Relaxed point defects in Al2SiN2C (Cmc21)

Each is one defect in a periodic cell, named by the atoms that it adds and removes. Nearby atoms may have rearranged, and its site needn't be the most stable one. Unless it was free, the lattice is the bulk crystal's, which may come from another functional.

One N vacancy (Al24C12N23Si12, charge -3), loosely relaxed in r2SCAN:
71
Lattice="1.546 -8.0352 5.0223 1.546 -8.0352 -5.0223 9.2758 0 5.0223" pbc="T T T"
N 3.09 -8.898 -3.182
N 1.521 -6.159 -3.097
Al 3.086 -7.119 -2.572
C 3.089 -12.417 -0.685
N 3.093 -7.118 -0.708
C 1.545 -4.384 -0.686
C 4.653 -4.409 -0.687
N 4.63 -9.879 -0.636
N 6.186 -7.181 -0.563
N 7.698 -9.872 -0.547
Si 4.629 -11.58 -0.053
Al 3.099 -14.266 -0.005
Al 1.58 -6.264 0.021
Al 4.611 -6.278 0.026
Al 7.727 -6.247 0.026
Si 3.112 -3.589 -0.025
Al 6.13 -8.957 0.079
Al 9.249 -8.954 0.066
Al 3.089 -8.86 0.122
C 7.754 -11.692 1.834
C 4.632 -11.603 1.827
C 3.088 -3.672 1.833
C 6.162 -3.659 1.833
N 6.202 -14.208 1.922
N 1.57 -6.215 1.938
N 4.62 -6.215 1.944
N 6.321 -8.916 1.951
N 9.302 -8.881 1.956
N 7.726 -6.19 1.957
N 4.61 -0.853 1.955
Si 6.177 -12.468 2.472
Si 9.293 -12.52 2.485
Si 3.087 -12.438 2.47
Al 10.858 -9.833 2.468
Al 3.087 -7.554 2.479
Si 1.562 -4.506 2.474
Si 4.615 -4.503 2.476
Si 7.733 -4.434 2.473
Al 3.054 -1.797 2.472
Al 7.727 -15.156 2.563
Al 7.79 -9.843 2.551
Al 4.603 -9.642 2.555
Al 6.135 -7.159 2.555
Al 9.279 -7.108 2.561
Al 6.122 -1.816 2.551
C 4.639 -4.379 4.344
C 7.721 -4.407 4.34
C 9.282 -12.431 4.351
N 10.828 -9.88 4.381
N 10.814 -15.213 4.466
N 4.729 -9.921 4.54
N 7.767 -9.876 4.473
N 6.195 -7.182 4.466
N 9.28 -7.176 4.458
N 3.09 -7.116 4.497
N 9.187 -1.886 4.544
Al 3.092 -8.957 4.854
Si 7.731 -11.616 4.993
Si 10.835 -11.575 4.97
Al 7.737 -6.254 5.046
Al 4.629 -6.237 5.013
Si 6.182 -3.576 4.989
Si 9.263 -3.587 5
Al 6.213 -8.96 5.088
Al 9.334 -8.955 5.103
C 10.823 -11.6 6.85
C 9.283 -3.685 6.858
N 9.139 -8.928 6.975
N 7.747 -6.223 6.984
Al 10.854 -9.638 7.576
Al 9.341 -7.176 7.577

One N vacancy (Al24C12N23Si12, charge +1), loosely relaxed in r2SCAN:
71
Lattice="1.546 -8.0352 5.0223 1.546 -8.0352 -5.0223 9.2758 0 5.0223" pbc="T T T"
N 3.084 -8.901 -3.081
Al 3.105 -7.139 -2.461
C 3.091 -12.415 -0.686
C 1.545 -4.383 -0.682
N 4.636 -9.866 -0.564
N 7.729 -9.865 -0.567
N 3.085 -7.168 -0.575
N 6.182 -7.171 -0.568
Al 3.092 -14.273 -0.078
Si 4.644 -11.605 -0.055
Al 3.09 -8.95 0.041
Al 9.274 -8.955 0.042
Al 6.185 -8.946 0.043
Al 1.545 -6.239 0.015
Al 4.641 -6.234 0.01
Al 7.723 -6.233 0.008
Si 3.105 -3.569 -0.039
C 4.644 -11.695 1.814
C 7.728 -11.689 1.817
C 3.085 -3.652 1.824
C 6.182 -3.653 1.818
N 6.169 -14.242 1.943
N 3.093 -8.9 1.942
N 6.185 -8.901 1.943
N 9.281 -8.904 1.94
N 1.545 -6.209 1.948
N 4.64 -6.208 1.943
N 7.742 -6.202 1.941
N 4.634 -0.867 1.944
Si 6.193 -12.5 2.473
Si 9.272 -12.502 2.465
Si 3.09 -12.389 2.502
Al 4.641 -9.822 2.528
Al 7.725 -9.837 2.526
Al 10.821 -9.84 2.526
Al 3.097 -7.126 2.547
Si 1.542 -4.465 2.461
Si 4.637 -4.464 2.466
Si 7.717 -4.465 2.472
Al 3.095 -1.799 2.526
Al 6.18 -1.801 2.522
Al 7.726 -15.166 2.556
Al 6.186 -7.127 2.555
Al 9.261 -7.139 2.56
C 6.185 -12.419 4.332
C 9.276 -12.42 4.328
C 4.636 -4.385 4.329
C 7.727 -4.386 4.331
N 9.283 -7.168 4.446
N 10.819 -15.21 4.461
N 4.637 -9.867 4.456
N 7.729 -9.864 4.456
N 10.821 -9.868 4.457
N 3.095 -7.174 4.461
N 6.184 -7.171 4.453
N 9.275 -1.833 4.452
Si 7.733 -11.606 4.977
Si 10.815 -11.607 4.966
Al 4.644 -6.233 5.031
Al 7.725 -6.236 5.033
Si 6.18 -3.571 4.976
Si 9.261 -3.57 4.981
Al 3.091 -8.954 5.066
Al 9.274 -8.951 5.063
Al 6.185 -8.945 5.068
C 10.813 -11.697 6.834
C 9.276 -3.654 6.843
N 9.274 -8.9 6.963
N 7.724 -6.21 6.966
Al 10.819 -9.824 7.546
Al 9.268 -7.127 7.57

One N vacancy (Al24C12N23Si12, charge -2, atomic moments summing to 0.4 μB), loosely relaxed in r2SCAN:
71
Lattice="1.546 -8.0352 5.0223 1.546 -8.0352 -5.0223 9.2758 0 5.0223" pbc="T T T"
N 3.091 -8.899 -3.162
N 1.524 -6.17 -3.099
Al 3.086 -7.117 -2.563
C 3.091 -12.417 -0.685
N 3.092 -7.115 -0.7
C 1.543 -4.38 -0.685
C 4.651 -4.4 -0.689
N 4.638 -9.872 -0.631
N 7.709 -9.869 -0.554
N 6.184 -7.177 -0.564
Si 4.631 -11.582 -0.051
Al 3.096 -14.266 -0.004
Al 1.573 -6.252 0.01
Al 4.616 -6.263 0.016
Al 7.727 -6.241 0.02
Si 3.109 -3.588 -0.025
Al 6.146 -8.957 0.061
Al 3.103 -8.867 0.06
Al 9.247 -8.949 0.069
C 7.747 -11.686 1.83
C 4.628 -11.617 1.826
C 3.09 -3.678 1.831
C 6.168 -3.66 1.83
N 6.198 -14.213 1.92
N 1.57 -6.241 1.939
N 4.624 -6.228 1.944
N 6.233 -8.913 1.951
N 9.276 -8.886 1.959
N 7.729 -6.196 1.951
N 4.638 -0.854 1.953
Si 3.087 -12.455 2.471
Si 6.179 -12.473 2.469
Si 9.286 -12.514 2.483
Al 7.746 -9.836 2.543
Al 10.846 -9.834 2.476
Al 3.095 -7.453 2.494
Si 1.563 -4.51 2.477
Si 4.62 -4.499 2.477
Si 7.732 -4.442 2.472
Al 3.072 -1.799 2.473
Al 6.166 -1.808 2.539
Al 7.725 -15.155 2.561
Al 4.553 -9.704 2.575
Al 6.158 -7.143 2.555
Al 9.279 -7.112 2.561
C 9.282 -12.424 4.348
C 4.638 -4.379 4.341
C 7.722 -4.403 4.338
N 10.83 -9.868 4.398
N 10.814 -15.211 4.461
N 4.714 -9.909 4.538
N 7.755 -9.871 4.469
N 6.194 -7.179 4.46
N 9.281 -7.175 4.459
N 3.091 -7.128 4.483
N 9.194 -1.877 4.553
Al 3.089 -8.959 4.906
Si 7.732 -11.613 4.989
Si 10.834 -11.577 4.974
Al 4.633 -6.234 5.013
Al 7.735 -6.25 5.042
Si 6.183 -3.574 4.986
Si 9.262 -3.59 5.005
Al 6.21 -8.953 5.086
Al 9.317 -8.957 5.085
C 10.824 -11.622 6.851
C 9.286 -3.69 6.861
N 9.231 -8.92 6.975
N 7.739 -6.22 6.979
Al 10.897 -9.716 7.618
Al 9.312 -7.156 7.579

One N vacancy (Al24C12N23Si12, charge -4, atomic moments summing to 0.4 μB), loosely relaxed in r2SCAN:
71
Lattice="1.546 -8.0352 5.0223 1.546 -8.0352 -5.0223 9.2758 0 5.0223" pbc="T T T"
N 3.088 -8.895 -3.191
N 1.513 -6.17 -3.083
Al 3.088 -7.126 -2.562
C 3.087 -12.403 -0.685
N 3.093 -7.138 -0.695
C 1.545 -4.386 -0.683
C 4.652 -4.414 -0.681
N 4.64 -9.884 -0.645
N 6.189 -7.187 -0.561
N 7.701 -9.869 -0.547
Al 3.095 -14.247 0.012
Si 4.631 -11.577 -0.041
Al 1.585 -6.272 0.026
Al 4.605 -6.29 0.035
Al 7.724 -6.254 0.03
Si 3.109 -3.576 -0.032
Al 6.119 -8.964 0.087
Al 9.259 -8.954 0.052
Al 3.087 -8.893 0.213
C 4.655 -11.659 1.826
C 7.758 -11.703 1.834
C 6.167 -3.652 1.831
C 3.089 -3.65 1.83
N 6.223 -14.23 1.937
N 9.291 -8.884 1.947
N 1.563 -6.157 1.938
N 4.626 -6.167 1.948
N 4.623 -0.857 1.947
N 6.294 -8.942 1.955
N 7.699 -6.22 1.96
Si 6.182 -12.488 2.476
Si 9.299 -12.525 2.483
Si 3.084 -12.435 2.472
Al 7.775 -9.851 2.546
Al 10.854 -9.822 2.468
Al 4.482 -9.649 2.494
Al 3.084 -7.461 2.501
Si 1.555 -4.469 2.473
Si 4.619 -4.474 2.475
Si 7.723 -4.456 2.469
Al 3.055 -1.783 2.473
Al 6.142 -1.814 2.547
Al 7.745 -15.166 2.567
Al 6.094 -7.186 2.553
Al 9.266 -7.114 2.562
C 9.279 -12.439 4.348
C 4.644 -4.372 4.343
C 7.719 -4.41 4.341
N 10.814 -9.887 4.37
N 10.819 -15.207 4.469
N 4.721 -9.916 4.522
N 7.768 -9.876 4.47
N 6.193 -7.183 4.468
N 9.278 -7.179 4.458
N 3.092 -7.078 4.538
N 9.194 -1.881 4.526
Al 3.092 -8.94 4.815
Si 7.731 -11.617 4.992
Si 10.83 -11.573 4.98
Al 7.739 -6.259 5.047
Al 4.638 -6.225 5.03
Si 6.184 -3.573 4.99
Si 9.264 -3.576 4.99
Al 6.206 -8.965 5.074
Al 9.344 -8.958 5.108
C 10.796 -11.65 6.848
C 9.274 -3.666 6.852
N 9.166 -8.939 6.975
N 7.764 -6.232 6.985
Al 10.97 -9.64 7.514
Al 9.385 -7.19 7.576

One C vacancy (Al24C11N24Si12, charge +4), relaxed in r2SCAN:
71
Lattice="1.546 -8.0352 5.0223 1.546 -8.0352 -5.0223 9.2758 0 5.0223" pbc="T T T"
N 3.09 -8.904 -3.08
N 1.535 -6.211 -3.086
Al 3.071 -7.096 -2.463
Al 4.636 -9.495 -2.342
C 3.097 -12.413 -0.684
C 1.524 -4.398 -0.698
N 7.734 -9.862 -0.569
N 3.094 -7.163 -0.565
N 6.182 -7.17 -0.573
Si 3.093 -3.55 -0.628
N 4.636 -9.862 -0.533
Al 3.091 -14.315 0.025
Si 4.637 -11.593 -0.036
Al 1.54 -6.248 -0.003
Al 4.641 -6.249 -0.001
Al 7.736 -6.242 0.012
Al 3.053 -8.923 0.068
Al 6.223 -8.927 0.061
Al 9.282 -8.943 0.05
C 7.732 -11.682 1.806
C 6.19 -3.637 1.801
N 6.185 -14.251 1.941
C 4.635 -11.687 1.854
N 3.076 -8.875 1.947
N 6.197 -8.905 1.938
N 9.277 -8.904 1.943
N 1.547 -6.193 1.949
N 7.731 -6.203 1.944
N 4.638 -0.874 1.941
N 4.64 -6.2 1.951
Si 3.053 -12.532 2.425
Si 6.216 -12.532 2.428
Al 4.633 -9.767 2.446
Si 9.24 -12.517 2.475
Al 7.742 -9.832 2.527
Al 10.805 -9.817 2.539
Si 7.769 -4.487 2.475
Al 6.195 -1.794 2.537
Al 7.752 -15.134 2.557
Al 6.233 -7.167 2.57
Al 3.088 -7.124 2.588
Al 9.27 -7.139 2.561
Si 1.209 -4.641 2.606
Si 4.975 -4.645 2.606
C 6.207 -12.435 4.326
C 9.277 -12.422 4.325
C 4.632 -4.38 4.339
C 7.732 -4.387 4.326
N 10.825 -15.208 4.448
N 4.638 -9.864 4.435
N 7.727 -9.876 4.459
N 10.819 -9.859 4.455
N 3.094 -7.179 4.467
N 6.184 -7.179 4.458
N 9.278 -7.169 4.457
N 9.279 -1.839 4.462
Si 7.744 -11.595 4.955
Si 10.787 -11.567 4.983
Al 7.736 -6.242 5.03
Si 9.264 -3.56 4.956
Si 6.222 -3.536 4.981
Al 3.08 -8.957 5.06
Al 6.199 -8.954 5.057
Al 9.268 -8.94 5.062
Al 4.638 -6.281 5.05
C 10.819 -11.673 6.831
C 9.27 -3.63 6.825
N 9.271 -8.918 6.958
N 7.742 -6.202 6.963
Al 10.815 -9.825 7.552
Al 9.24 -7.18 7.584

One C vacancy (Al24C11N24Si12, charge -4), loosely relaxed in r2SCAN:
71
Lattice="1.546 -8.0352 5.0223 1.546 -8.0352 -5.0223 9.2758 0 5.0223" pbc="T T T"
N 3.094 -8.867 -3.102
N 1.551 -6.208 -3.082
Al 3.102 -7.13 -2.474
C 3.08 -12.429 -0.663
C 1.547 -4.383 -0.699
N 7.73 -9.869 -0.575
N 3.09 -7.16 -0.582
N 6.186 -7.163 -0.573
N 4.638 -9.838 -0.517
Si 4.637 -11.594 -0.073
Al 3.091 -14.257 -0.006
Al 9.278 -8.962 0.041
Al 3.102 -8.937 0.031
Al 6.175 -8.945 0.029
Al 7.727 -6.236 0.012
Al 1.56 -6.205 0.052
Al 4.626 -6.208 0.052
Si 3.091 -3.578 0.266
C 4.638 -11.683 1.814
C 7.728 -11.687 1.825
C 6.204 -3.682 1.819
N 6.179 -14.238 1.936
N 3.065 -8.902 1.925
N 6.228 -8.905 1.924
N 9.297 -8.91 1.943
N 1.517 -6.277 1.933
N 4.655 -6.287 1.934
N 7.752 -6.224 1.945
N 4.635 -0.837 1.926
Si 1.799 -4.254 2.41
Si 4.375 -4.253 2.412
Al 3.09 -2.091 2.385
Si 3.105 -12.486 2.48
Si 6.171 -12.487 2.481
Si 9.285 -12.499 2.463
Al 10.888 -9.869 2.501
Al 4.639 -9.824 2.496
Al 7.744 -9.845 2.524
Al 3.085 -7.095 2.534
Al 6.176 -7.125 2.549
Si 7.723 -4.464 2.464
Al 6.12 -1.841 2.502
Al 7.708 -15.169 2.552
Al 9.298 -7.132 2.558
C 6.184 -12.417 4.326
C 9.28 -12.424 4.331
C 7.733 -4.39 4.331
N 10.823 -9.863 4.446
N 4.639 -9.764 4.356
N 3.082 -7.16 4.446
N 6.203 -7.167 4.45
C 4.647 -4.394 4.36
N 9.275 -1.826 4.447
N 10.811 -15.22 4.456
N 7.734 -9.864 4.45
N 9.279 -7.179 4.454
Si 7.716 -11.627 4.995
Si 10.84 -11.625 4.975
Al 4.64 -6.225 5.011
Al 7.732 -6.237 5.038
Si 6.169 -3.596 4.975
Si 9.294 -3.587 4.993
Al 3.122 -8.952 5.056
Al 6.156 -8.962 5.063
Al 9.275 -8.956 5.071
C 10.825 -11.684 6.847
C 9.253 -3.673 6.84
N 9.245 -8.923 6.969
N 7.715 -6.215 6.968
Al 10.814 -9.835 7.54
Al 9.277 -7.128 7.568

One C vacancy (Al24C11N24Si12, charge +2), loosely relaxed in r2SCAN:
71
Lattice="1.546 -8.0352 5.0223 1.546 -8.0352 -5.0223 9.2758 0 5.0223" pbc="T T T"
N 3.098 -8.927 -3.082
N 1.548 -6.204 -3.075
Al 3.093 -7.13 -2.469
C 3.104 -12.413 -0.702
C 1.54 -4.387 -0.671
C 4.646 -4.388 -0.672
N 4.639 -9.882 -0.581
N 7.731 -9.861 -0.567
N 3.095 -7.175 -0.572
N 6.184 -7.172 -0.571
Si 3.094 -3.563 -0.194
Al 3.094 -14.285 0.016
Si 4.639 -11.604 -0.037
Al 3.086 -8.946 0.042
Al 6.191 -8.942 0.041
Al 9.277 -8.939 0.042
Al 1.547 -6.251 -0.003
Al 4.639 -6.251 -0.002
Al 7.732 -6.239 0.01
C 4.637 -11.685 1.821
C 7.723 -11.689 1.818
C 6.189 -3.636 1.806
N 6.184 -14.239 1.948
N 3.095 -8.894 1.943
N 6.176 -8.897 1.941
N 9.275 -8.897 1.939
N 1.564 -6.187 1.937
N 4.621 -6.186 1.937
N 7.725 -6.203 1.943
N 4.632 -0.887 1.939
Si 3.093 -12.507 2.457
Si 6.183 -12.504 2.455
Si 9.261 -12.511 2.47
Al 4.637 -9.824 2.501
Al 7.731 -9.829 2.517
Al 10.808 -9.825 2.531
Si 1.43 -4.516 2.502
Si 4.756 -4.517 2.502
Si 7.742 -4.475 2.47
Al 3.093 -1.751 2.544
Al 6.197 -1.788 2.53
Al 7.731 -15.161 2.555
Al 3.092 -7.13 2.567
Al 6.195 -7.131 2.557
Al 9.272 -7.126 2.554
C 9.279 -12.42 4.328
C 4.629 -4.378 4.32
C 7.728 -4.384 4.328
N 10.827 -15.201 4.45
N 4.638 -9.87 4.478
N 7.732 -9.865 4.451
N 10.821 -9.863 4.457
N 3.094 -7.176 4.459
N 6.18 -7.171 4.453
N 9.277 -7.166 4.453
N 9.274 -1.831 4.451
Si 7.746 -11.594 4.965
Si 10.812 -11.593 4.974
Al 4.637 -6.25 5.039
Al 7.731 -6.238 5.032
Si 6.195 -3.556 4.973
Si 9.261 -3.559 4.966
Al 3.077 -8.948 5.065
Al 6.2 -8.942 5.062
Al 9.275 -8.939 5.061
C 10.827 -11.691 6.841
C 9.269 -3.635 6.829
N 9.28 -8.898 6.96
N 7.731 -6.208 6.966
Al 10.822 -9.831 7.54
Al 9.266 -7.133 7.579

One C vacancy (Al24C11N24Si12, charge -2), loosely relaxed in r2SCAN:
71
Lattice="1.546 -8.0352 5.0223 1.546 -8.0352 -5.0223 9.2758 0 5.0223" pbc="T T T"
N 3.11 -8.958 -3.105
N 1.562 -6.224 -3.052
Al 3.114 -7.191 -2.476
C 1.569 -4.348 -0.666
C 4.619 -4.348 -0.668
C 3.051 -12.458 -0.61
N 4.633 -9.939 -0.61
N 7.738 -9.877 -0.573
N 3.098 -7.171 -0.579
N 6.165 -7.173 -0.573
Al 3.083 -14.286 0.036
Si 4.638 -11.64 -0.046
Al 3.11 -8.969 -0.022
Al 6.158 -8.976 -0.026
Al 9.275 -8.953 0.043
Al 1.573 -6.198 0.025
Al 4.624 -6.201 0.016
Al 7.719 -6.247 0.016
Si 3.093 -3.38 -0.001
C 4.639 -11.691 1.822
C 6.279 -3.649 1.834
C 7.704 -11.679 1.852
N 3.074 -8.859 1.882
N 6.199 -8.87 1.877
N 9.277 -8.897 1.945
N 1.559 -6.138 1.949
N 4.627 -6.143 1.943
N 4.62 -0.922 1.918
N 6.179 -14.258 1.956
N 7.749 -6.209 1.951
Al 3.087 -2.345 2.268
Al 4.635 -9.798 2.418
Al 7.699 -15.226 2.547
Si 3.116 -12.495 2.493
Si 6.165 -12.498 2.488
Si 9.23 -12.51 2.489
Al 10.84 -9.856 2.509
Al 7.719 -9.822 2.516
Al 3.092 -7.077 2.544
Al 6.17 -7.097 2.539
Si 7.768 -4.46 2.486
Si 1.516 -4.321 2.532
Si 4.66 -4.323 2.527
Al 6.172 -1.805 2.509
Al 9.288 -7.129 2.569
N 4.64 -9.725 4.269
C 7.742 -4.39 4.35
C 9.263 -12.432 4.352
N 7.736 -9.853 4.449
N 3.084 -7.159 4.45
N 6.2 -7.167 4.441
C 4.679 -4.422 4.408
N 9.277 -1.82 4.449
N 10.813 -15.214 4.455
N 10.811 -9.877 4.451
N 9.294 -7.158 4.47
Si 7.727 -11.602 5.002
Si 10.814 -11.624 5.01
Al 4.65 -6.253 5.046
Al 7.732 -6.237 5.046
Si 6.191 -3.589 5.01
Si 9.281 -3.568 5.002
Al 6.167 -8.954 5.054
Al 3.115 -8.95 5.054
Al 9.282 -8.94 5.07
C 10.85 -11.676 6.875
C 9.175 -3.663 6.856
N 9.283 -8.877 6.969
N 7.699 -6.224 6.977
Al 10.833 -9.815 7.539
Al 9.287 -7.088 7.574

One C vacancy (Al24C11N24Si12, charge +3, atomic moments summing to 0.4 μB), loosely relaxed in r2SCAN:
71
Lattice="1.546 -8.0352 5.0223 1.546 -8.0352 -5.0223 9.2758 0 5.0223" pbc="T T T"
N 3.096 -8.919 -3.08
N 1.544 -6.209 -3.079
Al 3.086 -7.119 -2.465
Al 4.638 -9.681 -2.419
C 3.098 -12.415 -0.683
C 1.528 -4.394 -0.686
N 4.637 -9.871 -0.555
N 7.734 -9.862 -0.568
N 3.094 -7.168 -0.568
N 6.183 -7.17 -0.57
Si 3.093 -3.554 -0.456
Al 3.092 -14.301 0.021
Si 4.639 -11.597 -0.034
Al 6.206 -8.934 0.048
Al 9.279 -8.94 0.047
Al 1.545 -6.252 0
Al 4.64 -6.252 0.001
Al 7.734 -6.239 0.012
Al 3.07 -8.934 0.052
C 4.637 -11.686 1.838
C 7.729 -11.683 1.814
C 6.191 -3.635 1.804
N 6.185 -14.247 1.945
N 3.086 -8.883 1.943
N 6.187 -8.898 1.938
N 9.277 -8.898 1.942
N 1.556 -6.191 1.943
N 4.629 -6.193 1.945
N 7.727 -6.202 1.945
N 4.634 -0.883 1.94
Si 3.073 -12.521 2.436
Si 6.2 -12.521 2.436
Si 9.252 -12.516 2.476
Al 4.635 -9.792 2.464
Al 7.737 -9.827 2.521
Al 10.805 -9.821 2.535
Si 7.754 -4.481 2.475
Al 6.197 -1.789 2.533
Al 7.738 -15.153 2.559
Al 3.09 -7.127 2.578
Al 6.212 -7.145 2.565
Al 9.27 -7.131 2.559
Si 1.329 -4.574 2.558
Si 4.853 -4.574 2.556
C 6.204 -12.431 4.336
C 9.277 -12.42 4.328
C 4.634 -4.381 4.339
C 7.73 -4.385 4.328
N 10.825 -15.204 4.451
N 4.638 -9.864 4.451
N 7.73 -9.869 4.454
N 10.819 -9.861 4.456
N 3.094 -7.178 4.464
N 6.183 -7.176 4.457
N 9.277 -7.166 4.456
N 9.276 -1.834 4.456
Si 7.748 -11.591 4.962
Si 10.799 -11.58 4.98
Al 4.639 -6.267 5.045
Al 7.733 -6.239 5.034
Si 9.26 -3.556 4.963
Si 6.209 -3.545 4.979
Al 3.076 -8.951 5.064
Al 6.202 -8.946 5.061
Al 9.273 -8.938 5.063
C 10.822 -11.681 6.837
C 9.268 -3.633 6.827
N 9.276 -8.904 6.96
N 7.734 -6.206 6.966
Al 10.819 -9.826 7.545
Al 9.254 -7.151 7.584

One C vacancy (Al24C11N24Si12, charge -3, atomic moments summing to 0.4 μB), relaxed in r2SCAN:
71
Lattice="1.546 -8.0352 5.0223 1.546 -8.0352 -5.0223 9.2758 0 5.0223" pbc="T T T"
N 3.098 -8.901 -3.104
N 1.555 -6.211 -3.065
Al 3.107 -7.155 -2.474
C 1.561 -4.361 -0.678
C 3.069 -12.444 -0.642
N 7.734 -9.874 -0.574
N 3.094 -7.162 -0.578
N 6.176 -7.166 -0.572
N 4.635 -9.885 -0.549
Si 4.637 -11.616 -0.057
Al 3.088 -14.271 0.017
Al 3.106 -8.951 0.005
Al 6.167 -8.96 0.002
Al 9.276 -8.958 0.043
Al 1.566 -6.201 0.037
Al 4.626 -6.203 0.033
Al 7.724 -6.241 0.015
Si 3.092 -3.451 0.128
C 4.638 -11.686 1.819
C 7.715 -11.683 1.836
C 6.237 -3.672 1.826
N 6.179 -14.243 1.948
N 3.067 -8.877 1.904
N 6.215 -8.886 1.901
N 9.289 -8.906 1.945
N 1.532 -6.209 1.943
N 4.645 -6.216 1.94
N 7.752 -6.218 1.949
N 4.631 -0.872 1.921
Al 3.087 -2.214 2.311
Al 7.703 -15.195 2.55
Si 3.111 -12.487 2.489
Si 6.167 -12.489 2.487
Si 9.258 -12.504 2.474
Al 10.87 -9.866 2.506
Al 4.637 -9.809 2.451
Al 7.733 -9.833 2.52
Al 3.087 -7.086 2.541
Al 6.176 -7.112 2.546
Si 7.745 -4.464 2.474
Si 1.656 -4.311 2.466
Si 4.522 -4.314 2.465
Al 6.142 -1.827 2.505
Al 9.295 -7.133 2.564
C 6.171 -12.396 4.344
C 9.271 -12.428 4.34
N 4.64 -9.753 4.307
C 7.739 -4.391 4.34
N 7.735 -9.859 4.45
N 10.818 -9.871 4.45
N 3.084 -7.161 4.449
N 6.2 -7.168 4.446
C 4.66 -4.408 4.379
N 9.276 -1.824 4.45
N 10.812 -15.217 4.457
N 9.286 -7.168 4.462
Si 7.722 -11.614 4.998
Si 10.829 -11.626 4.989
Al 4.644 -6.239 5.03
Al 7.73 -6.238 5.043
Si 6.178 -3.594 4.988
Si 9.288 -3.578 4.999
Al 3.119 -8.953 5.056
Al 6.16 -8.96 5.059
Al 9.279 -8.948 5.07
C 9.22 -3.673 6.85
C 10.837 -11.68 6.86
N 9.264 -8.903 6.969
N 7.708 -6.219 6.974
Al 10.823 -9.825 7.541
Al 9.279 -7.112 7.572

One C vacancy (Al24C11N24Si12, charge +1, atomic moments summing to 0.5 μB), loosely relaxed in r2SCAN:
71
Lattice="1.546 -8.0352 5.0223 1.546 -8.0352 -5.0223 9.2758 0 5.0223" pbc="T T T"
N 3.094 -8.938 -3.085
N 1.554 -6.205 -3.064
Al 3.099 -7.146 -2.47
C 3.088 -12.419 -0.688
C 4.655 -4.388 -0.673
N 4.635 -9.896 -0.598
N 7.733 -9.864 -0.568
N 3.096 -7.178 -0.571
N 6.183 -7.182 -0.574
C 1.557 -4.375 -0.644
Si 3.122 -3.568 -0.086
Al 3.09 -14.276 0.015
Si 4.633 -11.614 -0.046
Al 3.093 -8.954 0.035
Al 6.181 -8.956 0.03
Al 9.276 -8.94 0.042
Al 1.55 -6.244 0.011
Al 4.643 -6.25 0
Al 7.729 -6.242 0.009
C 4.639 -11.688 1.82
C 7.698 -11.694 1.815
C 6.263 -3.628 1.804
N 6.181 -14.243 1.941
N 3.101 -8.884 1.944
N 6.17 -8.896 1.937
N 9.269 -8.894 1.94
N 1.558 -6.161 1.941
N 4.63 -6.169 1.929
N 7.734 -6.206 1.942
N 4.623 -0.909 1.94
Si 4.753 -4.439 2.434
Si 3.11 -12.502 2.478
Si 6.174 -12.506 2.461
Si 9.233 -12.514 2.467
Al 4.636 -9.833 2.516
Al 7.724 -9.831 2.512
Al 10.8 -9.835 2.529
Al 6.188 -7.119 2.55
Si 7.766 -4.471 2.47
Si 1.424 -4.43 2.48
Al 3.079 -1.877 2.494
Al 6.204 -1.789 2.525
Al 7.718 -15.184 2.55
Al 3.092 -7.101 2.558
Al 9.275 -7.125 2.557
C 9.279 -12.427 4.327
C 4.628 -4.371 4.295
C 7.73 -4.388 4.328
N 7.734 -9.863 4.446
N 6.181 -7.173 4.449
N 10.825 -15.203 4.451
N 4.642 -9.875 4.492
N 10.818 -9.868 4.462
N 3.092 -7.172 4.455
N 9.279 -7.165 4.456
N 9.274 -1.829 4.45
Si 7.76 -11.596 4.971
Si 10.819 -11.605 4.984
Al 4.638 -6.237 5.022
Al 7.73 -6.238 5.034
Si 6.185 -3.566 4.966
Si 9.256 -3.561 4.982
Al 3.079 -8.946 5.066
Al 6.2 -8.944 5.066
Al 9.278 -8.939 5.064
C 9.191 -3.636 6.835
C 10.852 -11.69 6.856
N 9.286 -8.884 6.962
N 7.715 -6.218 6.967
Al 10.827 -9.825 7.541
Al 9.275 -7.111 7.578

One C vacancy (Al24C11N24Si12, charge -1, atomic moments summing to 0.5 μB), loosely relaxed in r2SCAN:
71
Lattice="1.546 -8.0352 5.0223 1.546 -8.0352 -5.0223 9.2758 0 5.0223" pbc="T T T"
N 3.108 -8.953 -3.102
N 1.56 -6.216 -3.051
Al 3.112 -7.174 -2.474
C 1.58 -4.339 -0.652
C 4.614 -4.343 -0.66
C 3.059 -12.45 -0.614
N 4.634 -9.936 -0.642
N 7.737 -9.875 -0.575
N 3.098 -7.172 -0.581
N 6.166 -7.169 -0.577
Al 3.082 -14.286 0.041
Si 4.636 -11.632 -0.042
Al 3.105 -8.967 -0.024
Al 6.164 -8.969 -0.028
Al 9.274 -8.95 0.044
Al 1.573 -6.204 0.018
Al 4.623 -6.208 0.009
Al 7.718 -6.245 0.017
Si 3.101 -3.346 -0.017
C 4.639 -11.682 1.819
C 7.724 -11.682 1.848
C 6.203 -3.659 1.838
N 3.073 -8.879 1.877
N 6.2 -8.881 1.872
N 9.279 -8.896 1.945
N 1.556 -6.185 1.95
N 4.624 -6.186 1.943
N 4.62 -0.913 1.922
N 6.18 -14.249 1.955
N 7.738 -6.206 1.952
Al 3.089 -2.162 2.273
Al 4.637 -9.796 2.417
Al 7.707 -15.205 2.548
Si 3.113 -12.489 2.497
Si 6.169 -12.492 2.489
Si 9.262 -12.507 2.49
Al 7.723 -9.824 2.514
Al 10.829 -9.85 2.515
Al 3.089 -7.115 2.549
Al 6.18 -7.118 2.542
Si 7.738 -4.463 2.49
Si 4.63 -4.438 2.542
Al 6.176 -1.807 2.512
Al 9.284 -7.123 2.568
Si 1.555 -4.435 2.551
N 4.64 -9.707 4.265
C 9.265 -12.427 4.354
N 7.735 -9.852 4.449
N 10.811 -9.876 4.449
N 6.201 -7.159 4.445
C 4.666 -4.412 4.399
C 7.743 -4.383 4.353
N 10.814 -15.211 4.459
N 3.081 -7.157 4.453
N 9.293 -7.156 4.467
N 9.277 -1.82 4.451
Si 7.721 -11.599 4.997
Si 10.809 -11.616 5.01
Al 3.106 -8.942 5.045
Al 6.174 -8.941 5.045
Al 4.646 -6.253 5.048
Al 7.737 -6.231 5.045
Si 6.195 -3.58 5.006
Si 9.29 -3.564 5.001
Al 9.281 -8.938 5.067
C 10.828 -11.683 6.875
C 9.252 -3.665 6.864
N 9.275 -8.892 6.966
N 7.713 -6.219 6.977
Al 10.828 -9.824 7.538
Al 9.277 -7.112 7.579
